Relaxed structures: Mg4RhCu

In Mg4RhCu, every Mg atom was replaced by Zn, Ag, Cd or In. Each began in the structure of Mg4RhCu, and the atoms and the lattice relaxed within its symmetry.

Mg4RhCu (I422), relaxed in PBEsol:
{"group": "I422", "cell": {"a": 6.316, "c": 5.361}, "sites": [["Cu", "2b", 0, 0, 0.5], ["Mg", "8j", 0.1758, 0.3242, 0.75], ["Rh", "2a", 0, 0, 0]]}

Mg4RhCu (I422), relaxed in HSEsol:
{"group": "I422", "cell": {"a": 6.276, "c": 5.409}, "sites": [["Cu", "2b", 0, 0, 0.5], ["Mg", "8j", 0.1776, 0.3224, 0.75], ["Rh", "2a", 0, 0, 0]]}

Zn4RhCu (I4/mmm), relaxed in r2SCAN:
{"group": "I4/mmm", "cell": {"a": 6.045, "c": 5.296}, "sites": [["Cu", "2b", 0, 0, 0.5], ["Rh", "2a", 0, 0, 0], ["Zn", "8f", 0.25, 0.25, 0.25]]}

Zn4RhCu (I4/mmm), relaxed in HSE06:
{"group": "I4/mmm", "cell": {"a": 6.095, "c": 5.358}, "sites": [["Cu", "2b", 0, 0, 0.5], ["Rh", "2a", 0, 0, 0], ["Zn", "8f", 0.25, 0.25, 0.25]]}

Ag4RhCu (I422), unstable to distortion according to a learned potential, relaxed in r2SCAN:
{"group": "I422", "cell": {"a": 6.362, "c": 4.933}, "sites": [["Ag", "8j", 0.1549, 0.3451, 0.75], ["Cu", "2b", 0, 0, 0.5], ["Rh", "2a", 0, 0, 0]]}

Ag4RhCu (I422), unstable to distortion according to a learned potential, relaxed in HSE06:
{"group": "I422", "cell": {"a": 6.397, "c": 4.986}, "sites": [["Ag", "8j", 0.1557, 0.3443, 0.75], ["Cu", "2b", 0, 0, 0.5], ["Rh", "2a", 0, 0, 0]]}

Cd4RhCu (I422), relaxed in PBEsol:
{"group": "I422", "cell": {"a": 6.409, "c": 5.355}, "sites": [["Cd", "8j", 0.1738, 0.3262, 0.75], ["Cu", "2b", 0, 0, 0.5], ["Rh", "2a", 0, 0, 0]]}

In4RhCu (I422), relaxed in r2SCAN:
{"group": "I422", "cell": {"a": 6.577, "c": 5.411}, "sites": [["Cu", "2b", 0, 0, 0.5], ["In", "8j", 0.1678, 0.3322, 0.75], ["Rh", "2a", 0, 0, 0]]}

In4RhCu (I422), relaxed in HSEsol:
{"group": "I422", "cell": {"a": 6.497, "c": 5.391}, "sites": [["Cu", "2b", 0, 0, 0.5], ["In", "8j", 0.1693, 0.3307, 0.75], ["Rh", "2a", 0, 0, 0]]}

In4RhCu (I422), relaxed in HSE06:
{"group": "I422", "cell": {"a": 6.572, "c": 5.463}, "sites": [["Cu", "2b", 0, 0, 0.5], ["In", "8j", 0.1697, 0.3303, 0.75], ["Rh", "2a", 0, 0, 0]]}

Ag4RhCu (I422), held on the lattice of Mg4RhCu, relaxed in PBEsol:
{"group": "I422", "cell": {"a": 6.316, "c": 5.361}, "sites": [["Ag", "8j", 0.1621, 0.3379, 0.75], ["Cu", "2b", 0, 0, 0.5], ["Rh", "2a", 0, 0, 0]]}

Ag4RhCu (I422), held on the lattice of Mg4RhCu, relaxed in r2SCAN:
{"group": "I422", "cell": {"a": 6.314, "c": 5.397}, "sites": [["Ag", "8j", 0.1616, 0.3384, 0.75], ["Cu", "2b", 0, 0, 0.5], ["Rh", "2a", 0, 0, 0]]}

Ag4RhCu (I422), held on the lattice of Mg4RhCu, relaxed in HSE06:
{"group": "I422", "cell": {"a": 6.318, "c": 5.462}, "sites": [["Ag", "8j", 0.162, 0.338, 0.75], ["Cu", "2b", 0, 0, 0.5], ["Rh", "2a", 0, 0, 0]]}
